Relaxed structures: P-6m2 WC(10-10) on I-4 Cu2ZnSnSe4(001)

8 cells of WC(10-10) on 2 of Cu2ZnSnSe4(001), with [1-21-3] along [110]; the film is strained by +0.2% and −2.3% in the plane and +0.6% along its normal. The learned potential PET-MAD placed the film on the substrate, for up to three pairs of terminations. DFT then relaxed up to 6 Å on each side of the interface, with the rest of the substrate held and the rest of the film rigid, and the same atoms of each slab alone.

The interface (40 C, 16 Cu, 32 Se, 8 Sn, 40 W and 8 Zn atoms), relaxed in r2SCAN+rVV10:
144
Lattice="5.6784 5.6784 0 -5.6784 5.6784 0 0 0 48" pbc="T T F"
Sn -0.952 7.682 6.564
Se 4.329 4.402 7.667
Se -2.009 4.738 7.799
Se -3.674 6.542 7.787
Se 1.361 7.194 7.818
Cu 2.204 5.086 8.405
Cu -2.693 8.419 8.998
Cu -2.834 2.927 9.189
Zn -5.531 5.641 9.178
Zn -0.181 5.693 9.165
Se -1.323 1.534 10.467
Se 1.364 4.112 10.478
Se -1.356 7.229 10.65
Se 1.363 9.806 10.656
Cu 0 2.839 12.037
Sn -2.839 5.678 12.037
Sn 2.839 5.678 12.037
Cu 0 8.518 12.037
Se 1.322 1.473 13.511
Se -1.321 4.205 13.511
Se 1.322 7.151 13.511
Se -1.321 9.884 13.511
Cu 0 0 14.869
Zn -2.839 2.839 14.869
Zn 2.839 2.839 14.869
Cu 0 5.678 14.869
Se -4.205 4.357 16.228
Se 1.473 4.357 16.228
Se -1.473 7 16.228
Se 4.205 7 16.228
Sn 0 2.839 17.702
Cu -2.839 5.678 17.702
Cu 2.839 5.678 17.702
Sn 0 8.518 17.702
Se -1.518 4.312 19.176
Se 4.161 4.312 19.176
Se -4.161 7.045 19.176
Se 1.518 7.045 19.176
Zn 0 0 20.535
Cu -2.839 2.839 20.535
Cu 2.839 2.839 20.535
Zn 0 5.678 20.535
Se -1.366 1.518 21.893
Se 1.366 4.161 21.893
Se -1.366 7.196 21.893
Se 1.366 9.839 21.893
Cu -0.006 2.845 23.367
Sn -2.846 5.683 23.386
Sn 2.836 5.69 23.427
Cu -0.007 8.521 23.354
Se 1.302 1.467 24.832
Se -1.318 4.222 24.832
Se 1.315 7.226 24.849
Se -1.308 9.844 24.842
Cu -5.598 5.618 26.244
Cu -0.07 5.753 26.204
Zn -2.88 2.972 26.31
Zn -2.81 8.433 26.271
Se 1.493 4.429 27.418
Se 4.103 6.9 27.41
Se -1.335 7.136 27.638
Se -4.202 4.415 27.723
Sn -0.017 2.805 28.683
Cu -2.733 5.823 28.997
C -1.223 3.027 30.546
C 1.547 2.988 30.607
C -4.042 5.837 30.594
C -1.31 5.837 30.593
C 1.574 5.844 30.677
C 4.427 5.85 30.664
C -1.262 8.687 30.657
C 1.588 8.674 30.655
W 0.178 1.566 31.316
W -2.672 4.426 31.33
W 0.159 4.447 31.326
W 2.995 4.426 31.274
W -2.677 7.267 31.328
W 0.164 7.27 31.277
W 3.011 7.263 31.279
W 0.16 10.094 31.276
C -2.667 2.996 32.998
C 0.163 3.006 33.01
C 2.996 3.011 33.001
C -5.508 5.839 32.993
C -2.676 5.845 33.016
C 0.16 5.843 32.995
C 3.003 5.844 32.994
C 0.165 8.685 32.988
W -1.255 1.584 33.845
W 1.584 1.586 33.849
W -4.093 4.424 33.845
W -1.257 4.422 33.849
W 1.583 4.425 33.846
W 4.423 4.425 33.836
W -1.258 7.265 33.846
W 1.585 7.264 33.836
C -1.254 3.004 35.527
C 1.585 3.004 35.527
C -4.094 5.843 35.527
C -1.255 5.843 35.527
C 1.585 5.843 35.527
C 4.424 5.843 35.527
C -1.254 8.682 35.527
C 1.585 8.682 35.527
W 0.162 1.586 36.378
W -2.677 4.425 36.378
W 0.162 4.425 36.378
W 3.001 4.425 36.378
W -2.677 7.264 36.378
W 0.162 7.264 36.378
W 3.001 7.264 36.378
W 0.162 10.103 36.378
C 0.16 0.164 38.056
C -2.679 3.004 38.056
C 0.16 3.004 38.056
C 2.999 3.004 38.056
C -2.679 5.843 38.056
C 0.16 5.843 38.056
C 2.999 5.843 38.056
C 0.16 8.682 38.056
W -1.26 1.586 38.919
W 1.58 1.586 38.919
W -4.099 4.425 38.919
W -1.26 4.425 38.919
W 1.58 4.425 38.919
W 4.419 4.425 38.919
W -1.26 7.264 38.919
W 1.58 7.264 38.919
C -1.264 3.003 40.623
C 1.576 3.004 40.623
C -4.103 5.843 40.623
C -1.264 5.843 40.623
C 1.576 5.843 40.623
C 4.415 5.843 40.623
C -1.264 8.682 40.623
C 1.576 8.682 40.623
W 0.156 1.585 41.374
W -2.683 4.424 41.374
W 0.156 4.424 41.374
W 2.995 4.424 41.374
W -2.683 7.263 41.374
W 0.156 7.263 41.374
W 2.995 7.263 41.374
W 0.156 10.103 41.374

The slab of I-4 Cu2ZnSnSe4(001) alone (16 Cu, 32 Se, 8 Sn and 8 Zn atoms), relaxed in r2SCAN+rVV10:
64
Lattice="5.6784 5.6784 0 -5.6784 5.6784 0 0 0 35.84" pbc="T T F"
Sn -0.952 7.682 6.952
Se 4.329 4.402 8.054
Se -2.009 4.738 8.186
Se -3.674 6.542 8.175
Se 1.361 7.194 8.205
Cu 2.204 5.086 8.792
Cu -2.693 8.419 9.385
Cu -2.834 2.927 9.576
Zn -5.531 5.641 9.565
Zn -0.181 5.693 9.552
Se -1.323 1.534 10.854
Se 1.364 4.112 10.866
Se -1.356 7.229 11.037
Se 1.363 9.806 11.044
Cu 0 2.839 12.424
Sn -2.839 5.678 12.424
Sn 2.839 5.678 12.424
Cu 0 8.518 12.424
Se 1.322 1.473 13.898
Se -1.321 4.205 13.898
Se 1.322 7.151 13.898
Se -1.321 9.884 13.898
Cu 0 0 15.256
Zn -2.839 2.839 15.256
Zn 2.839 2.839 15.256
Cu 0 5.678 15.256
Se -4.205 4.357 16.615
Se 1.473 4.357 16.615
Se -1.473 7 16.615
Se 4.205 7 16.615
Sn 0 2.839 18.089
Cu -2.839 5.678 18.089
Cu 2.839 5.678 18.089
Sn 0 8.518 18.089
Se -1.518 4.312 19.563
Se 4.161 4.312 19.563
Se -4.161 7.045 19.563
Se 1.518 7.045 19.563
Zn 0 0 20.922
Cu -2.839 2.839 20.922
Cu 2.839 2.839 20.922
Zn 0 5.678 20.922
Se -1.366 1.518 22.28
Se 1.366 4.161 22.28
Se -1.366 7.196 22.28
Se 1.366 9.839 22.28
Cu 0.01 2.834 23.74
Sn 2.884 5.639 23.784
Sn -2.841 5.688 23.769
Cu -0.059 8.584 23.776
Se 1.199 7.039 25.123
Se 1.36 1.523 25.225
Se -1.42 4.097 25.176
Se -1.263 9.925 25.346
Cu -0.077 5.582 26.577
Zn 2.629 8.336 26.581
Cu -5.393 5.627 26.732
Zn -2.804 8.426 26.784
Se -1.352 1.391 27.846
Se 1.618 4.483 28.007
Se -1.186 7.191 28.047
Cu -2.682 5.489 28.147
Se 1.302 9.668 28.089
Sn -0.762 3.782 28.558

The strained slab of P-6m2 WC(10-10) alone (40 C and 40 W atoms), relaxed in r2SCAN+rVV10:
80
Lattice="5.6784 5.6784 0 -5.6784 5.6784 0 0 0 24" pbc="T T F"
C -1.427 2.788 6.64
C 1.413 2.788 6.64
C -4.266 5.627 6.64
C -1.427 5.627 6.64
C 1.413 5.627 6.64
C 4.252 5.627 6.64
C -1.427 8.466 6.64
C 1.413 8.466 6.64
W -0.007 1.368 7.266
W -2.846 4.207 7.266
W -0.007 4.207 7.266
W 2.832 4.207 7.266
W -2.846 7.046 7.266
W -0.007 7.047 7.266
W 2.832 7.046 7.266
W -0.007 9.886 7.266
C -0.007 2.788 8.974
C -2.847 5.627 8.974
C -0.007 5.627 8.974
C 2.832 5.627 8.974
C -2.847 8.466 8.974
C -0.008 8.466 8.974
C 2.832 8.466 8.974
C -0.008 11.305 8.974
W -1.427 4.207 9.82
W 1.412 4.207 9.82
W -4.266 7.046 9.82
W -1.427 7.046 9.82
W 1.412 7.046 9.82
W 4.252 7.046 9.82
W -1.427 9.886 9.82
W 1.412 9.886 9.82
C -1.426 2.787 11.504
C 1.413 2.787 11.504
C -4.265 5.626 11.504
C -1.426 5.626 11.504
C 1.414 5.626 11.504
C 4.253 5.626 11.504
C -1.426 8.466 11.504
C 1.413 8.466 11.504
W -0.009 1.369 12.355
W -2.848 4.208 12.355
W -0.009 4.208 12.355
W 2.83 4.208 12.355
W -2.848 7.047 12.355
W -0.009 7.047 12.355
W 2.83 7.047 12.355
W -0.009 9.886 12.355
C -0.011 2.787 14.033
C -2.85 5.626 14.033
C -0.011 5.626 14.033
C 2.828 5.626 14.033
C -2.85 8.465 14.033
C -0.011 8.465 14.033
C 2.828 8.465 14.033
C -0.011 11.304 14.033
W -1.431 4.208 14.896
W 1.408 4.208 14.896
W -4.27 7.048 14.896
W -1.431 7.048 14.896
W 1.409 7.048 14.896
W 4.248 7.048 14.896
W -1.431 9.887 14.896
W 1.408 9.887 14.896
C -1.435 2.787 16.6
C 1.404 2.787 16.6
C -4.274 5.626 16.6
C -1.435 5.626 16.6
C 1.404 5.626 16.6
C 4.244 5.626 16.6
C -1.435 8.465 16.6
C 1.404 8.465 16.6
W -0.015 1.368 17.351
W -2.854 4.207 17.351
W -0.015 4.207 17.351
W 2.824 4.207 17.351
W -2.854 7.047 17.351
W -0.015 7.046 17.351
W 2.824 7.046 17.351
W -0.015 9.886 17.351

The interface (40 C, 16 Cu, 32 Se, 8 Sn, 40 W and 8 Zn atoms), relaxed in r2SCAN+rVV10:
144
Lattice="5.6784 5.6784 0 -5.6784 5.6784 0 0 0 48" pbc="T T F"
Se -4.012 4.203 7.132
Se 3.999 7.167 7.131
Se 1.232 4.433 7.222
Cu 5.663 5.675 7.192
Se -1.236 6.936 7.223
Zn 2.839 2.849 7.308
Cu 2.979 5.527 8.592
Cu -2.974 5.829 8.593
Sn -0.254 2.88 8.709
Sn 0.254 8.48 8.71
Se 1.417 1.478 10.15
Se -1.632 4.43 10.209
Se 1.633 6.929 10.207
Se -1.416 9.882 10.153
Zn 0 0 11.525
Cu -2.839 2.839 11.525
Cu 2.839 2.839 11.525
Zn 0 5.678 11.525
Se -1.366 1.518 12.884
Se 1.366 4.161 12.884
Se -1.366 7.196 12.884
Se 1.366 9.839 12.884
Cu 0 2.839 14.358
Sn -2.839 5.678 14.358
Sn 2.839 5.678 14.358
Cu 0 8.518 14.358
Se 1.322 1.473 15.832
Se -1.321 4.205 15.832
Se 1.322 7.151 15.832
Se -1.321 9.884 15.832
Cu 0 0 17.191
Zn -2.839 2.839 17.191
Zn 2.839 2.839 17.191
Cu 0 5.678 17.191
Se -4.205 4.357 18.549
Se 1.473 4.357 18.549
Se -1.473 7 18.549
Se 4.205 7 18.549
Sn 0 2.839 20.023
Cu -2.839 5.678 20.023
Cu 2.839 5.678 20.023
Sn 0 8.518 20.023
Se -1.518 4.312 21.497
Se 4.161 4.312 21.497
Se -4.161 7.045 21.497
Se 1.518 7.045 21.497
Cu -2.836 8.514 22.841
Zn 0 5.677 22.887
Cu 2.839 8.516 22.879
Zn 0.002 11.353 22.882
Se -1.389 1.488 24.238
Se 1.352 4.114 24.189
Se -1.359 7.229 24.196
Se 1.383 9.854 24.242
Cu 0.093 2.695 25.713
Sn 2.958 5.465 25.711
Sn -2.964 5.872 25.719
Cu -0.097 8.644 25.722
Se -1.344 4.253 26.977
Se 1.329 7.064 26.98
Se 1.343 1.534 27.32
Se -1.375 9.787 27.321
Zn 2.845 8.48 28.326
Cu 0.003 5.639 28.451
C -1.45 2.772 30.017
C -1.372 5.644 30.042
C 1.366 5.623 30.038
C 1.445 8.495 30.024
C 1.415 2.787 30.11
C -4.252 5.623 30.137
C 4.247 5.643 30.136
C -1.419 8.479 30.113
W -0.005 1.368 30.737
W 2.831 4.215 30.724
W -2.835 7.051 30.726
W 0 9.899 30.739
W -2.837 4.216 30.769
W -0.006 4.198 30.767
W 0.001 7.07 30.77
W 2.831 7.052 30.768
C -0.008 2.786 32.45
C -2.834 5.635 32.445
C 2.829 5.631 32.443
C -2.842 8.473 32.44
C -0.003 11.312 32.45
C -0.003 5.633 32.461
C 0.002 8.48 32.452
C 2.837 8.472 32.453
W -1.42 4.213 33.299
W 1.415 4.213 33.29
W -4.261 7.052 33.29
W -1.421 7.054 33.291
W 1.415 7.053 33.299
W 4.255 7.053 33.294
W -1.423 9.893 33.29
W 1.418 9.892 33.294
C -1.421 2.794 34.977
C 1.418 2.794 34.977
C -4.26 5.633 34.977
C -1.421 5.633 34.977
C 1.418 5.633 34.977
C 4.257 5.633 34.977
C -1.421 8.472 34.977
C 1.418 8.472 34.977
W -0.005 1.375 35.828
W -2.844 4.215 35.828
W -0.005 4.215 35.828
W 2.835 4.215 35.828
W -2.844 7.054 35.828
W -0.005 7.054 35.828
W 2.835 7.054 35.828
W -0.005 9.893 35.828
C -0.007 2.793 37.506
C -2.846 5.633 37.506
C -0.007 5.633 37.506
C 2.833 5.633 37.506
C -2.846 8.472 37.506
C -0.006 8.472 37.506
C 2.833 8.472 37.506
C -0.007 11.311 37.506
W -1.426 4.215 38.369
W 1.413 4.215 38.369
W -4.265 7.054 38.369
W -1.426 7.054 38.369
W 1.413 7.054 38.369
W 4.252 7.054 38.369
W -1.426 9.893 38.369
W 1.413 9.893 38.369
C -1.43 2.793 40.072
C 1.409 2.793 40.072
C -4.269 5.633 40.072
C -1.43 5.633 40.072
C 1.409 5.633 40.072
C 4.248 5.633 40.072
C -1.43 8.472 40.072
C 1.409 8.472 40.072
W -0.01 1.375 40.824
W -2.85 4.214 40.824
W -0.011 4.214 40.824
W 2.829 4.214 40.824
W -2.85 7.053 40.824
W -0.01 7.053 40.824
W 2.829 7.053 40.824
W -0.011 9.892 40.824

The slab of I-4 Cu2ZnSnSe4(001) alone (16 Cu, 32 Se, 8 Sn and 8 Zn atoms), relaxed in r2SCAN+rVV10:
64
Lattice="5.6784 5.6784 0 -5.6784 5.6784 0 0 0 33.6" pbc="T T F"
Se -4.012 4.203 6.694
Se 3.999 7.167 6.693
Se 1.232 4.433 6.784
Cu 5.663 5.675 6.754
Se -1.236 6.936 6.785
Zn 2.839 2.849 6.87
Cu 2.979 5.527 8.155
Cu -2.974 5.829 8.155
Sn -0.254 2.88 8.271
Sn 0.254 8.48 8.273
Se 1.417 1.478 9.712
Se -1.416 9.882 9.715
Se -1.632 4.43 9.771
Se 1.633 6.929 9.77
Zn 0 0 11.088
Cu -2.839 2.839 11.088
Cu 2.839 2.839 11.088
Zn 0 5.678 11.088
Se -1.366 1.518 12.447
Se 1.366 4.161 12.447
Se -1.366 7.196 12.447
Se 1.366 9.839 12.447
Cu 0 2.839 13.92
Sn -2.839 5.678 13.92
Sn 2.839 5.678 13.92
Cu 0 8.518 13.92
Se 1.322 1.473 15.394
Se -1.321 4.205 15.394
Se 1.322 7.151 15.394
Se -1.321 9.884 15.394
Cu 0 0 16.753
Zn -2.839 2.839 16.753
Zn 2.839 2.839 16.753
Cu 0 5.678 16.753
Se -4.205 4.357 18.112
Se 1.473 4.357 18.112
Se -1.473 7 18.112
Se 4.205 7 18.112
Sn 0 2.839 19.586
Cu -2.839 5.678 19.586
Cu 2.839 5.678 19.586
Sn 0 8.518 19.586
Se -1.518 4.312 21.06
Se 4.161 4.312 21.06
Se -4.161 7.045 21.06
Se 1.518 7.045 21.06
Cu 2.84 2.839 22.417
Cu -2.848 2.851 22.437
Zn -5.676 5.676 22.425
Zn -0.002 5.678 22.401
Se 1.294 4.095 23.747
Se -1.399 1.475 23.804
Se -1.31 7.241 23.75
Se 1.378 9.871 23.809
Sn -2.656 5.62 25.238
Sn 2.626 5.713 25.238
Cu -0.001 2.726 25.349
Cu 0.003 8.538 25.328
Zn -0.075 0.267 26.541
Se 4.143 4.2 26.716
Se -3.953 7.324 26.743
Se -1.456 4.014 26.823
Se 1.494 7.369 26.821
Cu 0.015 5.697 26.912
